Relaxed structures from a DFT study of interstitial B at the coincidence interface of B20 CoSi(001) with O-terminated α-quartz SiO2(0001)

They can include metastable forms and reference structures, such as a clean host or a free molecule. Learned potentials proposed many of the starting structures, and made any amorphous part.

A periodic cell (BCo81O84Si116, net moment 23 μB), relaxed in r2SCAN with the first 53 atoms held:
282
Lattice="8.7644 0 0 -4.3822 17.5288 0 0.4487 0.4788 22.386" pbc="T T T"
Si 4.961 2.106 0.055
Si 5.24 7.024 0.192
Co 1.742 8.999 0.379
Si 0.798 11.449 0.407
Si 0.875 2.585 0.453
Si -3.545 15.672 0.505
Si 0.904 15.664 0.513
Co 1.72 0.313 0.612
Co 6.08 4.742 0.554
Co 1.71 4.808 0.555
Si 0.775 6.864 0.585
Co 6.117 9.206 0.722
Co 1.696 13.531 0.729
Co 6.09 0.322 0.773
Co -2.66 13.545 0.801
Si -0.496 4.602 1.247
Si 8.269 0.207 1.279
Si -0.508 8.976 1.32
Si 3.877 13.313 1.329
Si 3.868 0.141 1.441
Co 3.057 2.437 1.383
Si 3.843 4.599 1.356
Co -1.408 6.84 1.446
Co 3.075 6.915 1.446
Si 3.875 9.056 1.356
Co -1.292 11.284 1.366
Si -0.504 13.457 1.439
Co 7.423 2.461 1.516
Co 2.893 11.208 1.535
Co -1.381 15.606 1.588
Co 3.031 15.618 1.562
Si 5.923 9.866 20.24
Si 1.779 1.91 20.289
Si 1.935 6.838 20.293
Si 1.665 12.05 20.29
Si -2.712 14.77 20.303
Si 1.408 17.558 20.334
Si 5.902 5.007 20.362
O 5.599 11.293 20.96
O 2.257 5.487 21.055
O 2.32 0.68 21.152
O 5.605 1.396 21.216
O 0.958 2.953 21.24
O -2.026 13.551 21.185
O 5.63 6.295 21.336
O 5.339 15.816 21.296
O 1.158 16.252 21.252
O 1.503 8 21.426
O 6.083 8.739 21.401
O 1.635 10.843 21.438
O 1.351 13.187 21.415
O 6.093 3.86 21.544
Si -2.283 12.115 22.076
Co 0.81 1.558 2.7
Si 1.7 3.799 2.698
Si 6.03 3.769 2.686
Co 0.807 5.923 2.732
Co 5.168 5.909 2.721
Si 6.025 8.14 2.748
Si 1.685 8.164 2.711
Co 0.771 10.268 2.667
Co 5.18 1.571 2.758
Co 5.174 10.323 2.793
Si -2.741 12.501 2.768
Si 1.655 12.549 2.786
Co 0.789 14.709 2.841
Co 5.149 14.7 2.788
Si -2.721 16.944 2.772
Si 1.682 16.93 2.797
Si -1.342 5.953 3.538
Si -1.367 10.332 3.535
Si 3.037 1.595 3.559
Si 7.432 1.592 3.569
Co -0.424 3.708 3.644
Co 3.927 3.708 3.628
Si 3.037 5.962 3.558
Co -0.438 8.098 3.637
Si 3.03 10.328 3.584
Si -1.361 14.719 3.631
Si 3.04 14.718 3.607
Co 3.926 8.092 3.651
Co -0.439 12.453 3.667
Co 3.902 12.464 3.703
Co -0.437 16.876 3.705
Co 3.935 16.875 3.694
Co 1.725 0.286 4.914
Co 6.133 0.274 4.927
Co 1.734 4.625 4.902
Co 6.118 4.617 4.864
Co 1.717 9.034 4.9
Co 6.085 9.001 4.907
Co -2.664 13.395 4.924
Co 1.742 13.406 4.947
Si 0.87 2.404 4.979
Si 5.221 2.4 4.972
Si 0.853 6.758 4.958
Si 5.229 6.751 4.956
Si 0.834 11.139 4.985
Si 5.239 11.15 4.99
Si -3.535 15.542 4.992
Si 0.846 15.555 5.032
Si 3.835 0.213 5.834
Si 8.261 0.216 5.812
Co 7.353 2.457 5.808
Si -0.517 4.595 5.763
Si 3.86 4.562 5.779
Co -1.391 6.806 5.794
Co 2.983 6.811 5.826
Si 3.849 8.945 5.792
Si -0.544 8.966 5.769
Co -1.389 11.183 5.83
Si -0.513 13.333 5.791
Si 3.86 13.34 5.824
Co -1.41 15.632 5.824
Co 3.003 2.411 5.872
Co 2.938 11.228 5.874
Co 2.971 15.617 5.867
Co 0.787 1.51 7.131
Co 5.203 1.476 7.103
Co 0.817 5.882 7.113
Co 5.168 5.874 7.092
Si 6.041 8.123 7.126
Co 0.822 10.229 7.096
Co 5.13 10.272 7.111
Co 0.845 14.641 7.113
Co 5.127 14.672 7.106
Si 1.68 3.726 7.162
Si 6.069 3.713 7.229
Si 1.689 8.111 7.178
Si -2.727 12.501 7.177
Si -2.726 16.885 7.267
Si 1.69 16.911 7.303
Si 1.669 12.483 7.434
Si -1.417 14.611 7.768
Si 7.378 1.5 7.943
Co 3.92 3.684 8.003
Co -0.451 3.757 7.974
Si 3.018 5.932 7.968
Si 7.439 5.98 7.956
Co -0.456 8.082 7.958
Si 3 10.297 7.988
Si -1.254 10.393 8.036
Co -0.538 12.527 7.977
Co 3.934 12.461 8.014
Si 3.012 14.679 8.018
Co 3.891 16.911 8.037
Si 3.14 1.532 8.097
Co 3.89 8.061 8.078
Co -0.474 16.784 8.099
Co 6.134 9.056 9.183
Co 1.648 0.379 9.325
Co 1.69 4.6 9.323
Co 6.143 4.711 9.262
Co -2.672 13.403 9.314
Si 5.296 6.811 9.36
Co 1.748 8.94 9.395
Si 0.639 2.395 9.517
Si 0.808 6.804 9.472
Si 5.272 11.139 9.473
Co 0.716 11.155 9.511
Co 1.891 16.052 9.512
Co 1.972 13.415 9.648
Co -0.188 14.549 9.622
Co 5.248 0.808 9.803
Co 7.103 2.603 9.819
Co 4.384 15.31 9.801
Si -2.101 15.76 9.843
Si 4.011 4.721 9.95
Si -0.512 9.091 10.025
Co 3.002 11.108 10.035
Co -1.339 6.976 10.145
B 0.102 16.493 10.058
Si 7.664 0.225 10.216
Si -0.532 4.697 10.204
Co 2.952 6.691 10.245
Si 4.025 9.059 10.171
Co 2.97 2.472 10.254
Si -0.923 12.473 10.395
Si 4.134 13.031 10.534
Si -1.177 17.762 10.984
Si 1.545 14.932 11.402
Si 5.738 2.273 11.484
Si 1.859 5.143 11.461
Si 1.617 10.057 11.459
O 4.033 8.072 11.585
O 3.796 17.753 11.811
O 0.173 4.948 11.928
O 4.313 2.979 12.023
O 7.094 6.806 12.022
O -1.241 12.164 11.992
O 4.366 12.88 12.165
O 0.169 9.995 12.284
O 0.247 15.125 12.408
O 2.701 14.864 12.569
O -1.383 17.266 12.551
O 2.524 9.741 12.806
O 6.523 1.968 12.894
O 2.505 4.616 12.862
Si -0.708 6.004 12.966
Si 3.633 8.61 13.092
Si -0.557 11.199 13.1
Si 7.872 1.069 13.16
Si 3.71 13.831 13.292
Si 3.644 3.6 13.392
Si -0.495 16.175 13.386
O 0.366 1.996 13.609
O 0.459 6.861 13.684
O 4.89 9.266 13.821
O 0.507 12.084 13.923
O 7.346 5.032 14.039
O 3.017 7.418 13.989
O 4.871 14.707 13.959
O -1.575 10.471 14.092
O 2.931 2.422 14.21
O 4.765 4.374 14.213
O 0.589 17.044 14.182
O 2.977 12.909 14.393
O -1.382 15.301 14.395
O 3.158 17.613 14.394
Si 1.463 2.061 14.811
Si 1.63 7.091 14.772
Si 6.042 9.665 14.867
Si 6.144 4.61 15.023
Si -2.712 14.675 15.041
Si 1.641 12.298 15.052
Si 1.829 17.169 15.195
O 1.545 0.612 15.498
O -2.447 13.162 15.547
O 1.837 5.756 15.642
O 6.591 8.312 15.569
O 1.23 8.337 15.716
O 2 10.88 15.731
O 6.556 3.249 15.776
O 1.101 3.213 15.889
O 2.139 15.743 15.876
O 5.486 10.663 16.01
O 5.86 5.797 16.069
O 1.083 13.329 16.17
O 5.782 0.758 16.274
O -3.164 15.584 16.287
Si 1.486 9.642 16.626
Si 1.406 4.592 16.679
Si 6.112 7.254 16.702
Si 5.831 12.1 16.667
Si -3.08 17.131 16.735
Si 6.022 2.219 16.908
Si 1.483 14.706 16.927
O 4.709 7.753 17.326
O 0.092 10.052 17.335
O 4.459 12.607 17.345
O 0.042 5.009 17.439
O 4.256 17.441 17.43
O 4.645 2.789 17.509
O 0.151 15.373 17.536
O 2.63 4.451 17.72
O 2.608 9.326 17.737
O -1.779 17.269 17.683
O 7.256 7.126 17.837
O -1.738 11.938 17.755
O 7.155 2.072 18.047
O 2.586 14.374 18.066
Si 3.798 8.494 18.43
Si -0.644 10.964 18.443
Si -0.696 16.382 18.486
Si 8.125 0.9 18.609
Si 3.742 3.63 18.554
Si -0.552 6.023 18.551
Si 3.759 13.383 18.57
O 0.708 1.562 19.14
O 0.321 17.45 19.146
O 4.721 9.546 19.24
O 0.461 11.851 19.233
O 4.728 4.666 19.337
O 0.662 6.776 19.277
O 4.906 14.195 19.337
O 3.194 7.419 19.453
O -1.424 9.991 19.476
O 3.06 12.272 19.534
O -1.493 15.428 19.507
O 3.046 2.646 19.591
O 7.303 5.186 19.601
O 2.904 17.586 19.708

A periodic cell (BCo81O84Si116, net moment 19.4 μB), relaxed in r2SCAN with the first 53 atoms held:
282
Lattice="8.7644 0 0 -4.3822 17.5288 0 0.4487 0.4788 22.386" pbc="T T T"
Si 4.961 2.106 0.055
Si 5.24 7.024 0.192
Co 1.742 8.999 0.379
Si 0.798 11.449 0.407
Si 0.875 2.585 0.453
Si -3.545 15.672 0.505
Si 0.904 15.664 0.513
Co 1.72 0.313 0.612
Co 6.08 4.742 0.554
Co 1.71 4.808 0.555
Si 0.775 6.864 0.585
Co 6.117 9.206 0.722
Co 1.696 13.531 0.729
Co 6.09 0.322 0.773
Co -2.66 13.545 0.801
Si -0.496 4.602 1.247
Si 8.269 0.207 1.279
Si -0.508 8.976 1.32
Si 3.877 13.313 1.329
Si 3.868 0.141 1.441
Co 3.057 2.437 1.383
Si 3.843 4.599 1.356
Co -1.408 6.84 1.446
Co 3.075 6.915 1.446
Si 3.875 9.056 1.356
Co -1.292 11.284 1.366
Si -0.504 13.457 1.439
Co 7.423 2.461 1.516
Co 2.893 11.208 1.535
Co -1.381 15.606 1.588
Co 3.031 15.618 1.562
Si 5.923 9.866 20.24
Si 1.779 1.91 20.289
Si 1.935 6.838 20.293
Si 1.665 12.05 20.29
Si -2.712 14.77 20.303
Si 1.408 17.558 20.334
Si 5.902 5.007 20.362
O 5.599 11.293 20.96
O 2.257 5.487 21.055
O 2.32 0.68 21.152
O 5.605 1.396 21.216
O 0.958 2.953 21.24
O -2.026 13.551 21.185
O 5.63 6.295 21.336
O 5.339 15.816 21.296
O 1.158 16.252 21.252
O 1.503 8 21.426
O 6.083 8.739 21.401
O 1.635 10.843 21.438
O 1.351 13.187 21.415
O 6.093 3.86 21.544
Si -2.283 12.115 22.076
Co 0.806 1.558 2.696
Co 5.179 1.577 2.748
Si 1.691 3.798 2.679
Si 6.032 3.771 2.685
Co 0.8 5.939 2.719
Co 5.164 5.921 2.695
Si 1.681 8.177 2.699
Si 6.023 8.152 2.739
Co 0.765 10.279 2.671
Co 5.169 10.336 2.792
Si -2.741 12.517 2.779
Si 1.653 12.563 2.798
Co 5.141 14.698 2.806
Si -2.73 16.941 2.788
Si 1.684 16.937 2.82
Co 0.784 14.714 2.858
Si -1.348 5.951 3.525
Si 3.035 5.974 3.536
Si -1.374 10.355 3.536
Si 3.026 1.585 3.557
Si 7.425 1.582 3.584
Co -0.426 3.717 3.607
Co 3.923 3.706 3.611
Co -0.451 8.114 3.628
Co 3.921 8.112 3.638
Si 3.028 10.35 3.586
Si 3.028 14.742 3.64
Co -0.458 12.47 3.675
Co 3.901 12.484 3.716
Si -1.369 14.736 3.653
Co -0.451 16.879 3.713
Co 3.933 16.885 3.694
Co 6.094 4.635 4.846
Co 1.705 0.277 4.941
Co 1.71 4.646 4.852
Si 0.844 6.781 4.929
Si 5.23 6.773 4.917
Co 6.085 9.022 4.893
Co 1.706 9.056 4.882
Co -2.683 13.417 4.95
Co 6.097 0.277 4.958
Si 0.84 2.399 4.951
Si 5.216 2.394 4.969
Si 0.822 11.165 4.989
Si 5.234 11.172 4.998
Co 1.718 13.402 4.965
Si -3.562 15.561 5.034
Si 0.838 15.573 5.068
Si -0.527 4.605 5.721
Si 3.838 4.612 5.712
Co 2.983 2.442 5.811
Co 7.357 2.457 5.837
Co -1.396 6.831 5.766
Co 2.966 6.848 5.779
Si -0.557 8.985 5.763
Si 3.844 8.964 5.779
Si -0.527 13.359 5.817
Si 3.85 13.377 5.845
Si 3.829 0.218 5.855
Si 8.209 0.21 5.862
Co -1.402 11.216 5.856
Co 2.933 11.237 5.871
Co -1.418 15.646 5.875
Co 2.959 15.628 5.901
Co 5.164 5.925 7.032
Co 5.134 1.522 7.145
Co 0.752 1.553 7.105
Si 1.643 3.766 7.074
Si 6.054 3.805 7.1
Co 0.784 5.915 7.067
Si 6.036 8.131 7.116
Co 0.802 10.229 7.088
Co 5.124 10.277 7.111
Si 1.675 8.12 7.163
Si -2.75 12.525 7.206
Co 0.788 14.675 7.196
Co 5.13 14.719 7.195
Si -2.776 16.93 7.268
Si 1.635 12.472 7.393
Si 1.646 16.94 7.356
Si -1.422 14.637 7.842
Co -0.441 3.764 7.936
Co 3.855 3.84 7.91
Si 3.028 5.982 7.926
Si 7.429 5.992 7.943
Si 7.372 1.606 8.001
Si 3.025 1.663 8.023
Co -0.473 8.085 7.953
Co 3.893 8.07 8.05
Si 2.979 10.277 7.968
Si -1.277 10.382 8.039
Co 3.895 12.454 8.015
Co -0.552 12.558 8.05
Si 2.966 14.671 7.97
Co 3.845 16.976 8.221
Co -0.51 16.793 8.273
Si 5.171 2.651 9.234
Co 1.668 4.672 9.196
Co 6.088 4.717 9.168
Co 6.109 9.026 9.181
Co 1.73 0.426 9.295
Si 5.223 6.73 9.371
Co 1.73 8.901 9.396
Co -2.743 13.363 9.374
Si 0.79 6.792 9.464
Co 0.645 11.086 9.517
Si 5.217 11.09 9.464
Co 1.71 15.853 9.506
Co 5.886 0.571 9.612
Si 0.801 2.499 9.577
Co 1.91 13.334 9.607
B 3.812 4.769 9.714
Si -2.591 15.73 9.667
Co -0.308 14.514 9.783
Co 4.051 15.003 9.873
Co 7.3 2.669 10
Si -0.542 9.064 10.036
Co 2.943 11.049 10.019
Co 3.088 2.788 10.136
Si -0.534 4.702 10.23
Co 2.992 6.636 10.171
Co -1.357 6.939 10.155
Si 4.002 9.007 10.165
Si 8.225 0.504 10.3
Si 3.698 0.248 10.45
Si -1.033 12.348 10.413
Si 4.068 12.873 10.627
Si 2.051 4.965 11.345
Si 1.611 14.645 11.382
Si 1.647 10.01 11.482
Si 5.962 2.036 11.554
O 4.054 8.045 11.59
O 0.358 4.932 11.892
O 4.071 17.647 11.904
O 4.449 2.635 12.019
O 7.188 6.689 12.028
O -1.274 12.089 12.03
O -0.968 17.21 12.006
O 0.145 14.892 12.114
O 0.205 9.967 12.306
O 4.316 12.742 12.257
O 2.722 4.488 12.747
O 2.597 14.693 12.678
O 2.554 9.7 12.829
Si -0.541 5.939 12.948
O 6.637 1.718 13.002
Si 3.699 8.6 13.1
Si -0.507 11.173 13.125
Si -0.406 16.108 13.066
Si 8.051 0.929 13.25
Si 3.822 3.442 13.305
Si 3.706 13.733 13.369
O 0.587 6.868 13.637
O 0.463 1.956 13.673
O 4.979 9.296 13.759
O 0.583 12.097 13.88
O 4.853 14.687 13.933
O 0.755 16.821 13.919
O 4.972 4.268 14.04
O 7.548 4.981 14.066
O 3.127 7.431 14.056
O -1.443 15.408 14.085
O -1.463 10.454 14.178
O 3.05 2.394 14.251
O 3.038 12.86 14.541
O 3.305 17.445 14.454
Si 1.578 2.063 14.849
Si 1.708 7.081 14.774
Si 6.077 9.683 14.868
Si -2.644 14.708 14.913
Si 6.265 4.573 14.958
Si 1.647 12.262 15.089
Si 1.854 17.077 15.08
O 1.629 0.621 15.544
O -2.36 13.203 15.469
O 1.883 5.738 15.633
O 6.577 8.333 15.599
O 1.24 8.294 15.729
O 1.967 10.834 15.747
O 6.61 3.237 15.784
O 1.18 3.206 15.911
O 5.884 5.79 15.948
O 2.089 15.7 15.875
O 5.709 0.746 16.037
O 5.483 10.724 15.953
O 1.043 13.286 16.189
O -3.011 15.593 16.199
Si 1.487 9.591 16.647
Si 5.884 12.152 16.604
Si 1.463 4.591 16.688
Si 6.114 7.212 16.671
Si -3.015 17.107 16.739
Si 6.013 2.14 16.813
Si 1.463 14.665 16.936
O 4.715 7.674 17.335
O 4.528 12.658 17.322
O 0.105 9.994 17.378
O 4.662 2.719 17.48
O 0.098 4.982 17.461
O 4.322 17.329 17.466
O 0.141 15.329 17.561
O 2.698 4.458 17.713
O 2.638 9.29 17.73
O -1.684 11.941 17.685
O -1.748 17.262 17.72
O 7.263 7.064 17.798
O 7.14 1.901 17.939
O 2.593 14.348 18.049
Si 3.821 8.456 18.426
Si -0.633 10.963 18.432
Si 3.78 3.585 18.529
Si -0.534 6 18.55
Si -0.677 16.361 18.507
Si 8.146 0.822 18.6
Si 3.777 13.374 18.556
O 0.69 1.557 19.146
O 0.349 17.44 19.129
O 4.743 9.521 19.223
O 0.465 11.855 19.227
O 4.762 4.62 19.319
O 0.663 6.784 19.274
O 4.904 14.2 19.34
O 3.208 7.405 19.467
O -1.43 10.017 19.476
O 3.062 12.263 19.517
O -1.476 15.424 19.535
O 3.046 2.625 19.567
O 7.315 5.184 19.613
O 2.917 17.559 19.73

A periodic cell (BCo81O84Si116, net moment 14.9 μB), relaxed in r2SCAN with the first 53 atoms held:
282
Lattice="8.7644 0 0 -4.3822 17.5288 0 0.4487 0.4788 22.386" pbc="T T T"
Si 4.961 2.106 0.055
Si 5.24 7.024 0.192
Co 1.742 8.999 0.379
Si 0.798 11.449 0.407
Si 0.875 2.585 0.453
Si -3.545 15.672 0.505
Si 0.904 15.664 0.513
Co 1.72 0.313 0.612
Co 6.08 4.742 0.554
Co 1.71 4.808 0.555
Si 0.775 6.864 0.585
Co 6.117 9.206 0.722
Co 1.696 13.531 0.729
Co 6.09 0.322 0.773
Co -2.66 13.545 0.801
Si -0.496 4.602 1.247
Si 8.269 0.207 1.279
Si -0.508 8.976 1.32
Si 3.877 13.313 1.329
Si 3.868 0.141 1.441
Co 3.057 2.437 1.383
Si 3.843 4.599 1.356
Co -1.408 6.84 1.446
Co 3.075 6.915 1.446
Si 3.875 9.056 1.356
Co -1.292 11.284 1.366
Si -0.504 13.457 1.439
Co 7.423 2.461 1.516
Co 2.893 11.208 1.535
Co -1.381 15.606 1.588
Co 3.031 15.618 1.562
Si 5.923 9.866 20.24
Si 1.779 1.91 20.289
Si 1.935 6.838 20.293
Si 1.665 12.05 20.29
Si -2.712 14.77 20.303
Si 1.408 17.558 20.334
Si 5.902 5.007 20.362
O 5.599 11.293 20.96
O 2.257 5.487 21.055
O 2.32 0.68 21.152
O 5.605 1.396 21.216
O 0.958 2.953 21.24
O -2.026 13.551 21.185
O 5.63 6.295 21.336
O 5.339 15.816 21.296
O 1.158 16.252 21.252
O 1.503 8 21.426
O 6.083 8.739 21.401
O 1.635 10.843 21.438
O 1.351 13.187 21.415
O 6.093 3.86 21.544
Si -2.283 12.115 22.076
Co 0.815 1.57 2.691
Co 5.179 1.579 2.741
Si 1.699 3.801 2.69
Si 6.031 3.773 2.681
Co 0.798 5.928 2.735
Co 5.166 5.913 2.717
Si 6.026 8.147 2.749
Si 1.684 8.177 2.718
Co 0.772 10.275 2.668
Co 5.174 10.327 2.794
Si -2.729 12.507 2.774
Si 1.648 12.554 2.793
Co 0.789 14.716 2.841
Co 5.154 14.697 2.8
Si -2.723 16.947 2.779
Si 1.687 16.935 2.805
Si -1.347 5.965 3.539
Si -1.367 10.346 3.541
Si 3.034 1.591 3.556
Si 7.434 1.582 3.564
Co -0.425 3.715 3.64
Co 3.925 3.716 3.619
Si 3.038 5.976 3.556
Co -0.452 8.109 3.639
Co 3.928 8.106 3.645
Si 3.027 10.34 3.595
Si -1.356 14.726 3.647
Si 3.04 14.735 3.622
Co -0.459 12.459 3.68
Co 3.925 12.485 3.685
Co -0.437 16.877 3.708
Co 3.941 16.885 3.676
Co 1.725 0.279 4.924
Co 6.12 0.289 4.935
Si 5.228 2.409 4.942
Co 1.725 4.644 4.88
Co 6.117 4.63 4.853
Si 5.224 6.766 4.949
Co 1.687 9.04 4.915
Co 6.093 9.02 4.909
Co -2.666 13.405 4.949
Co 1.72 13.399 4.932
Si 0.869 2.4 4.962
Si 0.846 6.785 4.957
Si 0.826 11.151 5
Si 5.243 11.168 4.995
Si -3.54 15.56 5.019
Si 0.846 15.566 5.038
Si 3.829 0.201 5.845
Si 8.247 0.208 5.827
Co 3.001 2.436 5.833
Co 7.355 2.465 5.794
Si -0.518 4.607 5.752
Si 3.851 4.584 5.758
Co -1.402 6.828 5.793
Co 2.971 6.838 5.823
Si -0.537 8.998 5.794
Si 3.844 8.966 5.774
Co 2.981 11.226 5.835
Si -0.529 13.346 5.837
Si 3.873 13.372 5.811
Co -1.392 11.216 5.882
Co -1.414 15.6 5.869
Co 2.986 15.627 5.857
Co 0.766 1.532 7.102
Co 5.211 1.514 7.054
Si 1.671 3.735 7.14
Co 0.8 5.906 7.098
Co 5.159 5.892 7.075
Si 6.018 8.127 7.135
Co 5.141 10.283 7.119
Si 1.682 12.638 7.148
Co 0.791 14.701 7.134
Si 6.066 3.73 7.188
Si 1.643 8.153 7.179
Co 0.814 10.346 7.194
Si -2.715 12.532 7.233
Co 5.135 14.697 7.171
Si -2.726 16.922 7.237
Si 1.671 16.949 7.3
Co -0.447 3.766 7.945
Si 3.005 5.941 7.945
Si 7.415 5.951 7.937
Si 3.008 10.271 7.935
Si -1.357 14.638 7.918
Si 7.387 1.53 7.972
Si 3.156 1.574 8.035
Co 3.916 3.714 7.957
Co -0.512 8.067 7.955
Co 3.892 12.454 7.991
Si 2.946 14.733 7.957
Co 3.853 8.08 8.065
Si -1.304 10.374 8.079
Co -0.483 16.856 8.118
Co 3.888 16.924 8.111
Co -0.452 12.505 8.162
B 1.414 11.535 8.865
Co 1.709 0.437 9.248
Co 6.114 4.677 9.24
Co 6.077 9.043 9.219
Co 1.679 4.623 9.29
Co -2.859 13.447 9.349
Si 5.238 6.786 9.351
Co 1.662 8.973 9.416
Co 1.662 16.039 9.446
Si 0.674 2.422 9.53
Si 0.781 6.791 9.456
Si 5.179 11.143 9.478
Co 1.924 13.399 9.519
Co 5.385 0.904 9.585
Si -2.667 15.776 9.743
Co 7.126 2.658 9.852
Si 3.99 4.706 9.932
Co 3.972 15.118 9.88
Co 2.934 11.092 10.029
Co -0.579 14.91 9.984
Co -1.411 6.855 10.144
Si -0.571 8.841 10.073
Co 0.066 10.99 10.08
Co 3.022 2.471 10.2
Si -0.528 4.677 10.2
Co 2.929 6.691 10.231
Si 3.945 9.036 10.174
Si 3.138 17.651 10.193
Si -0.793 17.4 10.476
Si -1.297 12.701 10.61
Si 3.983 12.948 10.634
Si 1.59 14.79 11.255
Si 5.65 2.132 11.407
Si 1.861 5.113 11.436
O 3.959 8.051 11.599
Si 1.777 10.146 11.561
O 3.747 17.695 11.746
O 0.184 4.918 11.921
O 4.215 2.787 11.982
O 7.018 6.676 12.029
O 0.326 10.731 12.122
O 0.118 14.867 12.079
O -1.057 17.169 12.123
O -1.541 12.438 12.243
O 4.295 12.925 12.258
O 2.567 14.869 12.576
O 6.426 1.837 12.833
O 2.511 4.549 12.819
Si -0.73 5.93 12.964
O 2.304 9.488 12.954
Si 7.796 0.982 13.111
Si 3.557 8.476 13.135
Si -0.527 15.992 13.101
Si -0.714 11.413 13.183
Si 3.608 3.485 13.341
Si 3.537 13.828 13.351
O 0.273 1.912 13.603
O 0.414 6.832 13.677
O 4.777 9.219 13.842
O -1.59 10.246 13.855
O 7.357 4.943 14.045
O 3.014 7.248 14.024
O -1.637 15.218 13.962
O 4.766 4.245 14.128
O 0.549 16.653 14.085
O 2.852 2.352 14.189
O 4.588 14.686 14.186
O 0.141 12.182 14.292
O 2.704 12.844 14.311
O 3.069 17.491 14.312
Si 1.387 1.988 14.79
Si 1.588 6.996 14.777
Si 6.032 9.581 14.783
Si -2.768 14.63 14.945
Si 6.115 4.517 14.978
Si 1.742 17.023 15.1
Si 1.486 12.27 15.176
O -2.45 13.118 15.441
O 1.479 0.535 15.466
O 6.558 8.226 15.498
O 1.738 5.648 15.626
O 6.518 3.158 15.734
O 1.229 8.248 15.731
O 1.92 10.812 15.703
O 1.043 3.113 15.898
O 5.58 10.639 15.919
O 2.14 15.683 15.903
O 5.802 5.718 16.01
O 5.624 0.678 16.085
O -2.914 15.531 16.262
O 1.132 13.262 16.39
Si 6.111 7.167 16.649
Si 1.481 9.565 16.626
Si 5.871 12.076 16.604
Si 1.393 4.482 16.686
Si -3.002 17.068 16.729
Si 5.988 2.079 16.818
Si 1.531 14.695 17.021
O 4.752 7.693 17.344
O 4.501 12.568 17.318
O 0.109 9.973 17.378
O 4.682 2.68 17.536
O 0.075 4.88 17.526
O 4.358 17.256 17.506
O 2.688 4.366 17.642
O 0.201 15.369 17.614
O -1.7 17.31 17.648
O 7.303 7.029 17.733
O 2.657 9.287 17.686
O -1.687 11.918 17.681
O 7.18 1.852 17.875
O 2.68 14.409 18.117
Si 3.828 8.461 18.419
Si -0.628 10.947 18.433
Si 3.78 3.575 18.533
Si -0.527 5.977 18.547
Si -0.677 16.401 18.502
Si 8.166 0.79 18.592
Si 3.804 13.338 18.563
O 0.697 1.549 19.139
O 0.328 17.481 19.148
O 4.734 9.531 19.226
O 0.462 11.844 19.23
O 4.753 4.632 19.312
O 0.671 6.773 19.258
O 4.958 14.13 19.331
O 3.2 7.411 19.454
O -1.43 10.002 19.472
O 3.059 12.244 19.513
O -1.516 15.469 19.505
O 3.044 2.643 19.592
O 7.309 5.202 19.622
O 2.913 17.556 19.723
